Relaxed point defects in CaS (Fm-3m)

Each is one defect in a periodic cell, named by the atoms that it adds and removes. Nearby atoms may have rearranged, and its site needn't be the most stable one. Unless it was free, the lattice is the bulk crystal's, which may come from another functional.

One S vacancy (Ca27S26, charge +2), loosely relaxed in r2SCAN+rVV10:
53
Lattice="-8.511 0 8.511 0 8.511 8.511 -8.511 8.511 0" pbc="T T T"
S -2.865 2.836 2.829
Ca -0.184 2.836 2.83
S -5.674 5.636 2.832
Ca -8.514 5.683 2.833
Ca -5.675 8.311 2.83
S -8.469 8.556 2.833
S -5.675 2.837 5.631
S -5.672 8.553 5.622
S -8.469 11.348 5.622
Ca -8.516 2.839 5.676
Ca -11.341 5.678 5.672
S -8.507 5.672 5.666
Ca -5.673 5.679 5.675
S -2.84 5.671 5.665
Ca -0.004 5.678 5.673
S -11.347 8.514 5.665
Ca -8.511 8.507 5.674
Ca -2.831 8.504 5.674
Ca -11.345 11.348 5.678
Ca -5.674 11.344 5.868
Ca -5.674 2.836 8.305
S -11.348 5.672 8.509
Ca -8.513 5.68 8.499
Ca -2.831 5.679 8.5
Ca -11.343 8.508 8.501
S -8.507 8.514 8.511
Ca -5.673 8.505 8.496
S -2.838 8.515 8.509
Ca -0.003 8.504 8.503
S -14.184 8.554 8.548
Ca -8.514 11.347 8.494
S -5.673 11.347 8.545
S -8.507 14.18 8.511
S -8.466 2.836 8.551
S -5.672 5.629 8.55
S -11.388 11.349 8.551
S -8.467 5.626 11.341
Ca -11.343 5.683 11.344
Ca -5.674 5.876 11.342
Ca -8.515 8.501 11.344
S -5.673 8.55 11.338
S -11.391 8.557 11.342
Ca -11.16 11.347 11.344
S -8.48 11.347 11.34
Ca -5.673 11.348 11.344
S -11.391 14.137 11.34
Ca -11.344 17.011 11.343
S -11.393 11.346 14.132
S -14.184 14.14 14.136
S -8.507 8.516 14.178
Ca -14.182 17.017 14.182
Ca -11.343 11.348 17.005
Ca -14.184 14.19 17.011

One S vacancy (Ca27S26, charge +1, atomic moments summing to 0.2 μB), loosely relaxed in r2SCAN+rVV10:
53
Lattice="-8.511 0 8.511 0 8.511 8.511 -8.511 8.511 0" pbc="T T T"
S -2.833 2.836 2.832
Ca -0.065 2.837 2.829
S -5.674 5.673 2.831
Ca -5.672 8.439 2.831
S -8.491 8.531 2.831
S -5.673 8.53 5.648
S -8.491 11.347 5.648
S -5.672 2.836 5.668
Ca -2.835 2.837 5.671
Ca -11.345 5.676 5.67
S -8.509 5.673 5.668
Ca -5.673 5.675 5.671
S -2.838 5.673 5.667
S -11.348 8.512 5.667
Ca -8.512 8.509 5.671
Ca -2.834 8.506 5.671
Ca -5.67 11.347 5.738
Ca -5.674 2.838 8.435
S -8.491 2.836 8.526
S -11.347 5.673 8.507
Ca -8.513 5.677 8.502
S -5.674 5.655 8.525
Ca -2.835 5.674 8.503
S -14.185 8.53 8.524
Ca -11.345 8.51 8.503
S -8.509 8.512 8.508
Ca -5.673 8.508 8.501
S -2.836 8.512 8.507
S -11.364 11.347 8.525
Ca -8.511 11.347 8.501
S -5.675 11.347 8.505
S -8.509 14.183 8.508
Ca -11.345 5.677 11.343
S -8.491 5.654 11.341
Ca -5.673 5.746 11.342
S -11.366 8.531 11.342
Ca -8.512 8.507 11.342
S -5.674 8.512 11.341
Ca -2.835 8.507 11.343
Ca -11.278 11.347 11.344
S -8.511 11.347 11.34
Ca -5.672 11.348 11.342
S -11.366 14.165 11.342
Ca -8.512 14.187 11.343
Ca -8.513 5.674 14.181
S -8.509 8.513 14.179
Ca -5.672 8.509 14.181
S -11.366 11.346 14.158
Ca -8.512 11.349 14.183
S -14.184 14.166 14.16
Ca -8.512 8.507 17.014
Ca -11.345 11.348 17.011
Ca -14.184 14.186 17.014

One Ca vacancy (Ca26S27, charge -2), relaxed in r2SCAN+rVV10:
53
Lattice="-8.511 0 8.511 0 8.511 8.511 -8.511 8.511 0" pbc="T T T"
S -2.845 2.84 2.844
Ca -0.002 2.781 2.783
S -5.671 5.666 2.843
Ca -5.731 8.509 2.783
S -8.512 8.509 2.916
S -5.67 2.841 5.669
Ca -11.344 5.677 5.681
S -8.514 5.661 5.663
Ca -5.683 5.679 5.68
S -2.845 5.666 5.669
Ca -0.002 5.726 5.728
S -11.362 8.508 5.663
Ca -8.513 8.509 5.659
S -5.665 8.509 5.664
Ca -2.784 8.508 5.729
Ca -11.344 11.34 5.681
Ca -5.682 11.339 5.68
S -8.513 11.357 5.663
Ca -5.73 2.781 8.511
S -8.513 2.914 8.511
S -11.362 5.661 8.511
Ca -8.513 5.657 8.511
S -5.665 5.661 8.511
Ca -2.785 5.726 8.512
S -14.108 8.509 8.513
Ca -11.365 8.509 8.512
S -8.512 8.509 8.511
Ca -5.661 8.509 8.511
S -2.918 8.509 8.509
Ca -2.785 11.292 8.512
S -11.361 11.358 8.512
Ca -8.513 11.36 8.511
S -5.665 11.357 8.511
S -8.513 14.103 8.512
Ca -5.731 14.237 8.511
Ca -11.345 5.678 11.343
Ca -5.683 5.677 11.342
Ca -2.787 8.508 11.295
Ca -11.345 11.339 11.343
Ca -5.683 11.341 11.342
Ca -8.514 14.237 11.295
S -8.514 5.661 11.36
S -11.361 8.509 11.359
Ca -8.514 8.509 11.363
S -5.665 8.509 11.36
S -14.182 11.352 11.353
S -8.514 11.358 11.359
S -11.356 14.177 11.354
S -8.515 8.509 14.107
Ca -5.729 8.51 14.237
Ca -8.512 11.292 14.239
S -11.356 11.351 14.18
S -14.182 14.178 14.18

One interstitial Ca atom (Ca28S27, charge +2), loosely relaxed in r2SCAN+rVV10:
55
Lattice="-8.511 0 8.511 0 8.511 8.511 -8.511 8.511 0" pbc="T T T"
Ca -2.824 2.822 0.045
Ca -5.685 5.683 0.046
Ca -8.511 8.508 0.002
Ca -2.824 0.044 2.825
S -2.844 2.843 2.844
Ca -0.045 2.822 2.825
Ca -8.463 5.682 2.826
S -5.666 5.664 2.845
S -8.51 8.509 2.843
Ca -5.685 8.462 2.825
Ca -5.658 2.85 2.854
Ca -2.853 5.656 2.854
Ca -5.684 0.042 5.686
Ca -8.467 2.823 5.685
S -5.668 2.841 5.669
Ca -2.854 2.85 5.659
S -8.461 5.672 5.675
Ca -5.656 5.654 5.658
S -2.844 5.665 5.668
Ca -0.046 5.683 5.686
Ca -8.509 8.51 5.668
S -5.673 8.459 5.674
Ca -2.824 8.463 5.685
S -11.346 8.554 5.675
S -8.557 11.345 5.675
Ca -11.111 5.901 5.909
Ca -5.901 11.112 5.903
S -8.509 2.839 8.51
Ca -5.683 2.823 8.469
Ca -8.512 5.663 8.511
S -5.675 5.673 8.464
Ca -2.825 5.682 8.466
S -14.181 8.51 8.512
Ca -11.357 8.508 8.512
S -8.511 8.507 8.513
Ca -5.666 8.511 8.509
S -2.841 8.509 8.511
S -11.345 11.343 8.467
Ca -8.509 11.353 8.51
S -8.511 14.179 8.512
S -11.347 5.671 8.56
S -5.673 11.345 8.558
Ca -5.911 5.905 11.113
Ca -11.12 11.115 11.124
S -8.559 5.672 11.347
S -11.347 8.461 11.348
S -5.674 8.555 11.347
S -14.227 11.299 11.308
S -8.464 11.344 11.347
S -11.298 14.227 11.303
Ca -8.512 8.51 11.358
Ca -12.769 12.776 12.765
S -8.511 8.51 14.183
S -11.308 11.303 14.226
S -14.232 14.227 14.233

S in place of one Ca atom (Ca26S28, charge +2), relaxed in r2SCAN+rVV10:
54
Lattice="-8.511 0 8.511 0 8.511 8.511 -8.511 8.511 0" pbc="T T T"
S -2.855 2.811 2.814
Ca -0.013 2.792 2.793
S -5.708 5.664 2.81
Ca -2.867 5.651 2.83
S -8.548 8.485 2.79
Ca -5.731 8.504 2.792
Ca -8.528 5.697 2.894
Ca -11.332 8.5 2.89
Ca -0.013 5.59 5.593
Ca -8.532 8.493 5.623
Ca -2.924 8.501 5.595
S -5.704 2.81 5.664
Ca -2.865 2.826 5.654
Ca -8.524 2.889 5.703
S -8.528 5.672 5.677
Ca -5.689 5.65 5.651
S -2.832 5.681 5.685
Ca -14.137 8.499 5.692
S -11.354 8.497 5.676
S -5.683 8.496 5.694
S -8.53 11.34 5.695
S -0.221 8.277 8.285
S -8.538 2.784 8.49
Ca -5.725 2.796 8.504
Ca -11.325 2.885 8.505
Ca -8.532 5.621 8.497
Ca -2.925 5.592 8.504
Ca -14.137 5.694 8.5
S -11.354 5.672 8.502
S -5.684 5.694 8.497
S -14.255 8.485 8.479
Ca -11.409 8.493 8.497
S -8.559 8.467 8.472
Ca -5.813 8.493 8.493
S -2.399 8.461 8.479
Ca -8.533 11.212 8.497
S -11.336 11.34 8.501
S -5.697 11.327 8.497
S -8.562 14.627 8.467
Ca -8.537 8.493 11.217
S -8.533 5.693 11.345
S -11.338 8.496 11.345
S -5.701 8.495 11.328
S -14.204 11.333 11.336
Ca -11.378 11.342 11.346
S -8.533 11.327 11.332
Ca -5.688 11.34 11.344
Ca -14.2 14.161 11.341
S -11.357 14.182 11.318
Ca -14.195 11.34 14.162
S -11.352 11.311 14.189
S -14.221 14.18 14.182
Ca -11.369 14.165 14.171
S -8.548 8.462 14.635

S in place of one Ca atom (Ca26S28, charge -2), loosely relaxed in r2SCAN+rVV10:
54
Lattice="-8.511 0 8.511 0 8.511 8.511 -8.511 8.511 0" pbc="T T T"
Ca -0.013 2.678 2.682
S -2.86 2.824 2.839
S -5.659 5.626 2.837
Ca -2.823 5.652 2.843
Ca -5.714 8.467 2.792
S -8.481 8.416 2.996
Ca -11.31 11.308 5.649
S -8.5 11.326 5.625
Ca -5.687 11.303 5.645
S -5.63 2.801 5.663
S -8.512 5.63 5.678
Ca -5.68 5.639 5.682
S -2.837 5.628 5.669
S -11.344 8.48 5.659
Ca -8.496 8.484 5.674
S -5.648 8.477 5.669
Ca -2.753 8.479 5.749
Ca -8.504 14.186 5.698
S -9.208 1.445 8.531
S -8.07 3.217 8.485
S -11.347 5.635 8.506
S -5.665 5.633 8.505
Ca -8.528 5.82 8.506
S -3.042 8.381 8.512
S -14.08 8.493 8.508
Ca -11.354 8.478 8.509
Ca -5.711 8.477 8.508
S -8.526 8.552 8.509
Ca -13.974 11.258 8.506
S -11.26 11.323 8.508
S -5.709 11.333 8.503
Ca -2.954 11.307 8.505
Ca -8.49 11.372 8.503
S -8.506 14.109 8.505
Ca -11.288 14.184 8.507
Ca -5.739 14.233 8.505
S -8.513 5.621 11.332
Ca -8.502 8.481 11.342
S -5.655 8.471 11.348
S -14.148 11.302 11.342
Ca -14.193 14.144 11.328
S -11.35 14.136 11.345
Ca -8.505 14.185 11.313
Ca -11.274 16.99 11.275
S -11.347 8.479 11.36
Ca -11.314 11.306 11.367
S -8.502 11.322 11.381
Ca -5.689 11.302 11.36
S -8.477 8.43 14.031
S -11.363 11.339 14.181
S -14.17 14.139 14.173
Ca -11.333 14.164 14.17
Ca -14.216 16.984 14.219
Ca -8.511 11.206 14.302

S in place of one Ca atom (Ca26S28, charge -4), relaxed in r2SCAN+rVV10:
54
Lattice="-8.511 0 8.511 0 8.511 8.511 -8.511 8.511 0" pbc="T T T"
S -0.742 0.748 0.737
S -5.633 5.633 2.827
Ca -8.478 5.713 2.794
Ca -5.712 8.481 2.792
S -2.859 2.86 2.856
S -8.311 8.315 3.323
S -5.631 2.835 5.625
S -2.831 5.632 5.629
Ca -11.31 11.311 5.633
S -8.491 11.356 5.647
Ca -8.479 2.8 5.704
Ca -11.31 5.669 5.665
S -8.515 5.666 5.658
Ca -5.688 5.693 5.684
S -11.353 8.495 5.65
S -5.663 8.513 5.662
Ca -2.792 8.482 5.706
Ca -5.665 11.31 5.664
Ca -8.514 8.514 5.831
S -8.309 3.319 8.306
S -3.323 8.319 8.31
Ca -5.704 2.804 8.474
S -11.355 5.646 8.493
S -5.664 5.669 8.512
Ca -2.8 5.711 8.477
Ca -8.518 5.83 8.511
S -14.096 8.494 8.49
Ca -11.392 8.491 8.488
Ca -5.832 8.516 8.511
S -11.342 11.342 8.489
Ca -8.493 11.396 8.491
S -5.648 11.354 8.489
S -8.492 14.099 8.489
S -8.593 8.595 8.594
Ca -17.014 11.068 11.065
Ca -11.059 17.016 11.06
Ca -11.314 5.636 11.311
S -8.495 5.646 11.349
Ca -5.664 5.669 11.306
S -11.347 8.491 11.339
S -5.654 8.498 11.348
S -14.149 11.333 11.327
Ca -11.325 11.326 11.324
S -8.489 11.346 11.341
Ca -5.633 11.313 11.306
S -11.328 14.15 11.329
Ca -8.494 8.492 11.394
S -8.49 8.495 14.097
S -11.33 11.334 14.147
Ca -17.01 14.215 14.211
S -14.157 14.158 14.153
Ca -14.209 17.012 14.206
Ca -11.069 11.075 17.013
Ca -14.215 14.213 17.006

S in place of one Ca atom (Ca26S28, charge -1, atomic moments summing to 0.6 μB), loosely relaxed in r2SCAN+rVV10:
54
Lattice="-8.511 0 8.511 0 8.511 8.511 -8.511 8.511 0" pbc="T T T"
S -5.666 5.645 2.829
Ca -2.834 5.661 2.838
Ca -8.528 11.272 2.815
S -2.853 2.834 2.85
S -8.492 8.448 2.967
S -5.635 2.821 5.646
S -8.492 11.335 5.644
S -8.5 5.631 5.672
S -2.83 5.64 5.666
Ca -5.665 5.657 5.665
S -11.341 8.483 5.658
Ca -8.497 8.492 5.691
S -5.654 8.491 5.656
Ca -11.318 11.319 5.663
Ca -5.663 11.318 5.656
S -8.27 3.01 8.395
S -11.338 5.625 8.507
S -5.677 5.622 8.496
Ca -8.522 5.766 8.512
S -3 8.403 8.499
S -14.094 8.503 8.503
Ca -11.356 8.479 8.503
S -8.519 8.521 8.511
Ca -5.714 8.487 8.497
Ca -14.032 11.269 8.485
S -11.288 11.323 8.504
S -5.667 11.335 8.495
Ca -2.885 11.3 8.534
Ca -8.485 11.363 8.488
S -8.504 14.105 8.501
Ca -11.281 14.164 8.503
S -9.142 1.176 8.871
S -8.509 5.625 11.332
Ca -14.203 8.481 11.286
S -11.346 8.487 11.349
S -5.658 8.484 11.341
S -14.178 11.32 11.326
Ca -11.331 11.313 11.35
S -8.5 11.332 11.319
Ca -5.67 11.321 11.332
S -11.345 14.146 11.345
Ca -14.183 14.159 11.331
Ca -8.503 14.186 11.281
Ca -11.314 16.999 11.317
Ca -8.502 8.483 11.351
S -8.498 8.499 14.082
Ca -8.472 11.273 14.098
Ca -11.283 8.474 14.205
S -11.317 11.319 14.204
Ca -17.01 14.222 14.228
S -14.167 14.152 14.169
Ca -11.333 14.162 14.178
Ca -14.221 16.999 14.222
Ca -14.241 14.232 17.011

S in place of one Ca atom (Ca26S28, charge -3, atomic moments summing to 0.6 μB), loosely relaxed in r2SCAN+rVV10:
54
Lattice="-8.511 0 8.511 0 8.511 8.511 -8.511 8.511 0" pbc="T T T"
S -0.617 1.03 0.515
Ca -2.611 0.018 2.605
S -5.644 5.63 2.832
Ca -5.718 8.473 2.784
S -2.858 2.851 2.855
S -8.403 8.332 3.188
S -5.637 2.821 5.638
S -2.831 5.629 5.644
S -11.347 8.49 5.639
Ca -11.316 11.307 5.644
S -8.492 11.342 5.637
Ca -11.317 5.664 5.661
S -8.508 5.654 5.668
Ca -5.682 5.665 5.683
S -5.66 8.497 5.661
Ca -2.777 8.474 5.732
Ca -5.666 11.31 5.661
Ca -8.5 14.21 5.709
Ca -8.507 8.497 5.769
S -8.308 3.284 8.34
S -3.207 8.314 8.412
S -11.355 5.64 8.498
S -5.668 5.656 8.507
Ca -8.519 5.826 8.518
S -14.091 8.49 8.492
Ca -11.379 8.486 8.494
Ca -5.78 8.498 8.509
Ca -14.183 11.294 8.485
S -11.338 11.327 8.493
S -5.646 11.345 8.491
Ca -8.494 11.387 8.493
S -8.507 14.109 8.505
Ca -11.319 14.177 8.489
Ca -5.716 14.217 8.5
S -8.564 8.58 8.559
Ca -8.507 2.644 11.145
Ca -11.326 5.647 11.328
Ca -5.666 5.663 11.314
S -5.641 8.49 11.347
S -14.161 11.323 11.331
Ca -11.33 11.316 11.332
S -8.494 11.329 11.346
Ca -5.649 11.308 11.32
S -11.337 14.151 11.337
Ca -8.489 14.183 11.317
S -8.501 5.636 11.352
S -11.348 8.484 11.353
Ca -8.493 8.484 11.376
S -8.488 8.482 14.084
S -11.334 11.326 14.16
Ca -8.486 11.284 14.208
S -14.162 14.151 14.161
Ca -14.207 17.002 14.207
Ca -11.186 11.183 17.008

Ca in place of one S atom (Ca28S26, charge +2), loosely relaxed in r2SCAN+rVV10:
54
Lattice="-8.511 0 8.511 0 8.511 8.511 -8.511 8.511 0" pbc="T T T"
S -2.995 2.837 2.836
S -5.671 5.512 2.836
Ca -8.513 5.666 2.858
Ca -11.36 8.509 2.859
S -8.365 8.654 2.866
Ca -0.435 3.053 3.039
Ca -5.462 8.068 3.051
S -5.671 2.837 5.51
Ca -8.514 2.862 5.663
Ca -11.324 5.705 5.697
S -8.482 5.694 5.692
Ca -5.663 5.69 5.689
S -2.829 5.69 5.682
Ca -14.159 8.508 5.665
S -11.326 8.541 5.692
Ca -8.483 8.541 5.728
S -5.638 8.52 5.711
Ca -11.333 11.362 5.684
S -8.504 11.381 5.712
Ca -5.471 3.056 8.069
Ca -11.358 2.862 8.505
Ca -14.16 5.669 8.505
S -11.326 5.694 8.54
Ca -8.484 5.734 8.535
S -5.641 5.717 8.518
Ca -11.291 8.541 8.536
S -8.478 8.542 8.54
Ca -5.649 8.535 8.53
Ca -0.018 8.491 8.489
S -2.8 8.551 8.547
S -11.313 11.382 8.514
Ca -8.491 11.373 8.531
S -5.667 11.361 8.462
Ca -11.303 14.228 8.534
S -8.472 14.221 8.547
S -8.356 2.868 8.661
S -14.152 8.654 8.653
Ca -15.035 10.488 10.491
Ca -5.757 11.263 11.26
Ca -11.329 5.688 11.359
S -8.499 5.717 11.377
S -11.312 8.52 11.38
Ca -8.492 8.536 11.369
S -5.666 8.467 11.357
Ca -11.348 11.383 11.382
S -8.554 11.36 11.355
Ca -14.149 14.185 11.38
S -11.314 14.216 11.368
Ca -11.301 8.538 14.228
S -8.471 8.551 14.217
Ca -14.147 11.384 14.176
S -11.314 11.373 14.215
Ca -16.999 14.228 14.227
S -14.164 14.216 14.214

Ca in place of one S atom (Ca28S26, charge +4), loosely relaxed in r2SCAN+rVV10:
54
Lattice="-8.511 0 8.511 0 8.511 8.511 -8.511 8.511 0" pbc="T T T"
S -3.025 2.839 2.835
S -5.673 5.484 2.838
Ca -8.507 5.667 2.858
Ca -11.357 8.515 2.859
S -8.33 8.693 2.859
Ca -0.517 3.026 3.02
Ca -5.48 7.993 3.027
S -5.675 2.839 5.481
Ca -8.509 2.862 5.661
Ca -11.313 5.711 5.704
S -8.473 5.691 5.689
Ca -5.661 5.689 5.69
S -2.832 5.682 5.675
Ca -14.16 8.516 5.662
S -11.331 8.547 5.689
Ca -8.493 8.53 5.732
S -5.643 8.58 5.656
Ca -11.334 11.36 5.688
S -8.447 11.377 5.656
Ca -5.638 11.388 5.888
Ca -5.486 3.03 7.991
Ca -11.358 2.862 8.512
Ca -14.16 5.667 8.515
S -11.329 5.692 8.544
Ca -8.492 5.735 8.526
Ca -11.288 8.532 8.528
S -8.479 8.543 8.54
Ca -5.653 8.526 8.523
Ca -0.053 8.459 8.456
S -2.815 8.551 8.548
Ca -8.498 11.369 8.523
S -5.665 11.357 8.53
Ca -11.305 14.228 8.527
S -8.471 14.207 8.549
S -5.645 5.658 8.579
S -11.365 11.378 8.574
S -8.327 2.857 8.689
S -14.161 8.692 8.684
Ca -15.093 10.432 10.431
Ca -5.744 11.277 11.273
Ca -11.331 5.689 11.357
S -8.44 5.657 11.374
Ca -5.634 5.894 11.385
Ca -8.497 8.527 11.366
S -5.665 8.536 11.354
S -11.365 8.58 11.376
Ca -11.129 11.386 11.382
S -8.486 11.359 11.354
S -11.355 14.177 11.368
Ca -11.302 8.533 14.227
S -8.47 8.551 14.205
S -11.36 11.375 14.172
Ca -17.003 14.229 14.226
S -14.161 14.178 14.176

Ca in place of one S atom (Ca28S26, charge +3, atomic moments summing to 0.2 μB), loosely relaxed in r2SCAN+rVV10:
54
Lattice="-8.511 0 8.511 0 8.511 8.511 -8.511 8.511 0" pbc="T T T"
S -3.009 2.839 2.835
S -5.671 5.498 2.836
Ca -8.51 5.667 2.861
Ca -11.356 8.512 2.861
S -8.35 8.671 2.865
Ca -0.47 3.046 3.034
Ca -5.464 8.031 3.045
S -5.672 2.839 5.498
Ca -8.511 2.865 5.663
Ca -11.317 5.709 5.703
S -8.476 5.695 5.693
Ca -5.661 5.689 5.688
S -2.83 5.685 5.679
Ca -14.158 8.512 5.664
S -11.328 8.545 5.691
Ca -8.487 8.537 5.729
S -5.639 8.547 5.688
Ca -11.334 11.361 5.684
S -8.481 11.383 5.688
Ca -5.636 11.387 5.755
Ca -5.474 3.047 8.036
Ca -11.357 2.865 8.507
Ca -14.159 5.667 8.508
S -11.327 5.695 8.544
Ca -8.488 5.735 8.532
S -5.64 5.694 8.542
Ca -11.29 8.537 8.532
S -8.48 8.543 8.539
Ca -5.652 8.533 8.528
Ca -0.041 8.471 8.467
S -11.332 11.383 8.538
Ca -8.49 11.372 8.529
S -5.663 11.361 8.485
Ca -11.3 14.233 8.53
S -2.808 8.555 8.55
S -8.469 14.214 8.55
S -8.342 2.866 8.677
S -14.154 8.67 8.668
Ca -15.085 10.434 10.443
Ca -5.754 11.267 11.264
Ca -11.331 5.689 11.359
S -8.477 5.693 11.379
Ca -5.638 5.759 11.382
S -11.332 8.547 11.38
Ca -8.491 8.533 11.368
S -5.662 8.489 11.357
Ca -11.262 11.386 11.382
S -8.533 11.361 11.356
S -11.332 14.201 11.368
Ca -11.299 8.534 14.232
S -8.469 8.554 14.211
S -11.333 11.373 14.197
Ca -17.001 14.233 14.231
S -14.162 14.201 14.198
